Relaxed crystal structures

Zr8TaN9 (I4/mmm), relaxed in r2SCAN:
{"group": "I4/mmm", "cell": {"a": 9.679, "c": 4.563}, "sites": [["Ta", "2a", 0, 0, 0], ["Zr", "8h", 0.3346, 0.3346, 0], ["Zr", "8i", 0.3319, 0, 0], ["N", "2b", 0, 0, 0.5], ["N", "8h", 0.1645, 0.1645, 0], ["N", "8j", 0.1663, 0.5, 0]]}

Zr6Nb3C2N7 (P-6m2), relaxed in r2SCAN:
{"group": "P-6m2", "cell": {"a": 3.165, "c": 24.444}, "sites": [["Nb", "1a", 0, 0, 0], ["N", "2h", "1/3", "2/3", 0.0543], ["Zr", "2i", "2/3", "1/3", 0.1121], ["N", "2g", 0, 0, 0.1619], ["Zr", "2h", "1/3", "2/3", 0.2197], ["N", "2g", 0, 0, 0.2773], ["Zr", "2i", "2/3", "1/3", 0.3347], ["C", "2h", "1/3", "2/3", 0.389], ["Nb", "2g", 0, 0, 0.441], ["N", "1d", "1/3", "2/3", 0.5]]}

Zr6Nb3C2N7 (R-3m), relaxed in r2SCAN:
{"group": "R-3m", "cell": {"a": 3.178, "c": 72.344}, "sites": [["Nb", "3a", 0, 0, 0], ["C", "6c", 0, 0, 0.3512], ["Nb", "6c", 0, 0, 0.7024], ["N", "6c", 0, 0, 0.3884], ["Zr", "6c", 0, 0, 0.0732], ["N", "6c", 0, 0, 0.7572], ["Zr", "6c", 0, 0, 0.4436], ["N", "6c", 0, 0, 0.7965], ["Zr", "6c", 0, 0, 0.1482], ["N", "3b", 0, 0, 0.5]]}

Zr6Ta2NbC2N7 (R-3m), relaxed in r2SCAN:
{"group": "R-3m", "cell": {"a": 3.171, "c": 72.391}, "sites": [["Nb", "3a", 0, 0, 0], ["C", "6c", 0, 0, 0.3513], ["Ta", "6c", 0, 0, 0.7022], ["N", "6c", 0, 0, 0.3881], ["Zr", "6c", 0, 0, 0.0731], ["N", "6c", 0, 0, 0.7572], ["Zr", "6c", 0, 0, 0.4436], ["N", "6c", 0, 0, 0.7964], ["Zr", "6c", 0, 0, 0.1482], ["N", "3b", 0, 0, 0.5]]}

Zr6TaNb2C2N7 (R-3m), relaxed in r2SCAN:
{"group": "R-3m", "cell": {"a": 3.174, "c": 72.396}, "sites": [["Ta", "3a", 0, 0, 0], ["C", "6c", 0, 0, 0.3508], ["Nb", "6c", 0, 0, 0.7024], ["N", "6c", 0, 0, 0.3882], ["Zr", "6c", 0, 0, 0.0733], ["N", "6c", 0, 0, 0.7572], ["Zr", "6c", 0, 0, 0.4436], ["N", "6c", 0, 0, 0.7964], ["Zr", "6c", 0, 0, 0.1482], ["N", "3b", 0, 0, 0.5]]}

Zr6Ta2NbC2N7 (R3m), relaxed in r2SCAN:
{"group": "R3m", "cell": {"a": 3.17, "c": 72.423}, "sites": [["Ta", "3a", 0, 0, 0], ["C", "3a", 0, 0, 0.351], ["Ta", "3a", 0, 0, 0.7022], ["N", "3a", 0, 0, 0.3879], ["Zr", "3a", 0, 0, 0.0732], ["N", "3a", 0, 0, 0.7571], ["Zr", "3a", 0, 0, 0.4435], ["N", "3a", 0, 0, 0.7962], ["Zr", "3a", 0, 0, 0.1481], ["N", "3a", 0, 0, 0.4999], ["C", "3a", 0, 0, 0.6491], ["Nb", "3a", 0, 0, 0.2976], ["N", "3a", 0, 0, 0.6118], ["Zr", "3a", 0, 0, 0.9267], ["N", "3a", 0, 0, 0.2428], ["Zr", "3a", 0, 0, 0.5564], ["N", "3a", 0, 0, 0.2035], ["Zr", "3a", 0, 0, 0.8517]]}

Zr6Ta2NbC2N7 (P63mc), relaxed in r2SCAN:
{"group": "P6_3mc", "cell": {"a": 3.172, "c": 48.207}, "sites": [["Ta", "2b", "1/3", "2/3", 0], ["C", "2a", 0, 0, 0.0263], ["Ta", "2b", "1/3", "2/3", 0.5533], ["N", "2a", 0, 0, 0.0815], ["Zr", "2b", "1/3", "2/3", 0.1101], ["N", "2b", "1/3", "2/3", 0.6372], ["Zr", "2a", 0, 0, 0.1649], ["N", "2b", "1/3", "2/3", 0.1929], ["Zr", "2b", "1/3", "2/3", 0.7222], ["N", "2b", "1/3", "2/3", 0.2514], ["Zr", "2a", 0, 0, 0.278], ["N", "2b", "1/3", "2/3", 0.8058], ["Zr", "2b", "1/3", "2/3", 0.3348], ["N", "2a", 0, 0, 0.3631], ["Zr", "2b", "1/3", "2/3", 0.8897], ["N", "2b", "1/3", "2/3", 0.4175], ["Nb", "2a", 0, 0, 0.4462], ["C", "2b", "1/3", "2/3", 0.4736]]}
